Relaxed surfaces of SeCu2 (Pca21)

Miller indices refer to the conventional cell with roughly a = 6.8 Å, b = 4.3 Å, c = 13.5 Å. A slab's termination, or an adsorbate's site, needn't be the most stable one. Unless it was free, the lattice is the bulk crystal's, which may come from another functional.

A (001) slab (16 Cu and 8 Se atoms), relaxed in r2SCAN+rVV10 with the first 12 atoms held:
24
Lattice="4.2799 0 0 0 6.7676 0 0 0 24.7802" pbc="T T F"
Cu 2.853 2.66 9.449
Cu 1.427 6.044 9.449
Cu 3.544 0.333 10.359
Cu 0.735 3.717 10.359
Se 1.338 1.411 10.969
Se 2.942 4.795 10.969
Se 3.471 0.499 13.812
Se 0.808 3.883 13.812
Cu 2.878 2.798 14.442
Cu 1.402 6.182 14.442
Cu 0.71 1.737 15.346
Cu 3.569 5.12 15.346
Se 3.466 2.876 7.07
Se 0.814 6.26 7.07
Cu 2.877 0.581 7.707
Cu 1.403 3.965 7.707
Cu 0.708 1.645 8.605
Cu 3.572 5.029 8.605
Cu 2.85 0.724 16.189
Cu 1.43 4.108 16.189
Cu 3.543 3.05 17.083
Cu 0.737 6.434 17.083
Se 1.33 1.965 17.721
Se 2.95 5.349 17.721

A (100) slab (32 Cu and 16 Se atoms), relaxed in r2SCAN+rVV10 with the first 20 atoms held:
48
Lattice="4.2799 0 0 0 13.4834 0 0 0 27.5861" pbc="T T F"
Cu 2.853 13.06 11.377
Cu 2.878 8.066 11.515
Se 3.471 1.955 11.602
Cu 3.544 5.408 11.768
Cu 0.735 12.149 12.434
Se 0.808 8.697 12.6
Cu 1.402 1.325 12.687
Cu 1.427 6.318 12.825
Se 2.942 11.54 13.512
Cu 3.569 0.421 13.748
Cu 3.569 7.163 13.838
Se 2.942 4.798 14.074
Cu 1.427 13.06 14.761
Cu 1.402 8.066 14.899
Se 0.808 1.955 14.986
Cu 0.735 5.408 15.152
Cu 3.544 12.149 15.818
Se 3.471 8.697 15.984
Cu 2.878 1.325 16.071
Cu 2.853 6.318 16.209
Se 3.335 4.285 7.689
Se 1.202 1.116 8.061
Se 1.301 8.083 8.223
Cu 0.574 5.903 8.272
Cu 1.23 3.495 8.628
Cu 2.896 13.209 8.928
Cu 3.378 2.177 9.002
Cu 3.422 8.568 9.075
Cu 2.752 6.188 9.491
Se 3.407 10.968 9.535
Cu 1.244 11.629 10.071
Cu 0.69 0.513 10.341
Cu 0.714 7.195 10.512
Se 1.356 4.687 10.862
Se 1.356 11.429 16.724
Cu 0.714 0.453 17.074
Cu 0.69 7.254 17.245
Cu 1.244 4.887 17.515
Se 3.407 4.226 18.051
Cu 2.752 12.93 18.095
Cu 3.422 1.827 18.511
Cu 3.378 8.919 18.584
Cu 2.896 6.467 18.658
Cu 1.23 10.237 18.959
Cu 0.574 12.644 19.314
Se 1.301 1.342 19.363
Se 1.202 7.858 19.526
Se 3.335 11.026 19.897

A (103) slab (48 Cu and 24 Se atoms), relaxed in r2SCAN+rVV10 with the first 35 atoms held:
72
Lattice="4.2799 0 0 0 24.3723 0 0 0 28.2038" pbc="T T F"
Se 1.338 0.1 11.374
Cu 3.569 4.424 11.407
Se 0.808 19.321 11.366
Cu 0.71 16.685 11.456
Cu 2.853 15.374 11.6
Se 2.942 12.754 11.685
Cu 0.735 13.99 11.774
Cu 2.878 6.859 11.939
Cu 0.735 2.358 12.142
Cu 1.427 4.8 12.671
Se 3.471 9.123 12.686
Se 2.942 2.919 13.246
Cu 1.402 20.887 13.163
Se 3.471 22.14 13.238
Cu 0.71 7.243 13.279
Cu 3.569 19.503 13.328
Cu 1.427 18.193 13.472
Se 1.338 15.573 13.557
Cu 3.544 16.809 13.646
Cu 1.402 9.677 13.811
Cu 3.544 5.177 14.014
Cu 2.853 7.619 14.543
Se 0.808 11.941 14.558
Cu 2.878 23.706 15.035
Se 0.808 0.586 15.11
Se 1.338 5.738 15.118
Cu 3.569 10.062 15.151
Cu 0.71 22.322 15.2
Cu 2.853 21.011 15.344
Se 2.942 18.392 15.429
Cu 0.735 19.627 15.518
Cu 2.878 12.496 15.683
Cu 0.735 7.996 15.886
Cu 1.427 10.438 16.415
Se 3.471 14.76 16.43
Se 0.747 0.581 7.038
Se 0.94 13.402 7.598
Cu 3.086 12.659 7.759
Cu 3.648 23.277 7.886
Cu 2.838 1.306 8.106
Cu 0.839 21.36 8.619
Se 3.42 3.524 8.923
Cu 1.492 23.734 9.011
Cu 1.487 15.335 9.337
Se 2.974 21.54 9.313
Se 3.562 16.545 9.416
Cu 0.673 1.666 9.475
Cu 3.697 14.051 9.683
Cu 1.594 12.799 9.769
Cu 1.383 4.048 10.081
Cu 3.546 23.837 10.389
Cu 2.832 1.993 10.763
Se 0.804 6.312 10.817
Cu 2.878 18.045 11.288
Cu 1.373 2.223 16.821
Cu 3.552 0.803 17.013
Se 2.965 8.554 17.016
Cu 0.653 12.697 16.992
Se 3.466 3.463 17.122
Cu 1.333 15.072 17.114
Cu 1.412 23.873 17.227
Se 1.299 21.21 17.3
Cu 3.522 22.498 17.365
Cu 3.55 10.768 17.838
Cu 2.772 13.195 18.091
Se 1.391 11.506 18.937
Cu 2.695 2.028 18.957
Cu 0.548 3.283 18.996
Se 2.828 23.944 19.246
Cu 0.616 0.765 19.377
Cu 3.272 3.333 20.964
Se 1.141 2.601 21.152

A (102) slab (48 Cu and 24 Se atoms), relaxed in r2SCAN+rVV10 with the first 42 atoms held:
72
Lattice="4.2799 0 0 0 19.1051 0 0 0 30.5309" pbc="T T F"
Se 0.808 1.026 11.461
Cu 3.544 5.978 11.52
Cu 1.427 7.369 11.621
Cu 3.569 8.683 11.737
Cu 3.569 18.172 11.674
Cu 1.402 10.072 11.846
Cu 0.735 16.002 11.99
Se 3.471 11.286 12.165
Cu 2.878 1.35 12.673
Cu 1.427 18.293 12.987
Se 2.942 16.336 13.183
Se 2.942 7.181 13.579
Se 3.471 3.424 13.849
Cu 0.735 8.375 13.908
Cu 2.853 9.767 14.009
Cu 0.71 1.464 14.062
Cu 0.71 11.08 14.125
Cu 2.878 12.47 14.234
Cu 3.544 18.399 14.378
Se 0.808 13.683 14.553
Cu 1.402 3.747 15.061
Cu 2.853 1.585 15.375
Se 1.338 18.733 15.571
Se 1.338 9.579 15.967
Se 0.808 5.821 16.237
Cu 3.544 10.773 16.297
Cu 1.427 12.164 16.397
Cu 3.569 3.862 16.451
Cu 3.569 13.477 16.513
Cu 1.402 14.867 16.622
Cu 0.735 1.692 16.766
Se 3.471 16.08 16.941
Cu 2.878 6.145 17.449
Cu 1.427 3.983 17.764
Se 2.942 2.025 17.959
Se 2.942 11.976 18.355
Se 3.471 8.218 18.625
Cu 0.735 13.17 18.685
Cu 0.71 6.259 18.839
Cu 2.853 14.561 18.786
Cu 0.71 15.875 18.902
Cu 2.878 17.264 19.011
Cu 1.176 5.724 7.228
Se 3.323 6.478 7.214
Se 3.511 17.655 9.012
Cu 2.713 5.365 9.18
Cu 2.784 7.909 9.354
Cu 0.579 6.575 9.459
Cu 0.623 15.833 9.465
Se 0.71 9.043 9.716
Cu 3.47 13.775 9.854
Cu 1.413 18.124 10.227
Se 1.331 13.875 10.563
Cu 2.788 16.033 10.666
Se 1.35 4.806 10.976
Cu 3.533 4.091 19.125
Se 0.788 18.468 19.517
Cu 1.403 8.595 19.753
Cu 2.824 6.293 20.185
Se 1.284 4.374 20.365
Se 1.435 14.259 20.818
Cu 3.622 8.464 21.103
Cu 1.55 16.72 21.062
Se 0.818 10.665 21.224
Cu 3.63 15.39 21.162
Cu 3.701 17.938 21.325
Cu 0.7 6.384 21.594
Cu 2.962 10.713 21.95
Cu 1.496 8.688 22.304
Se 2.886 6.884 22.796
Se 3.091 16.848 23.304
Cu 0.959 17.602 23.282
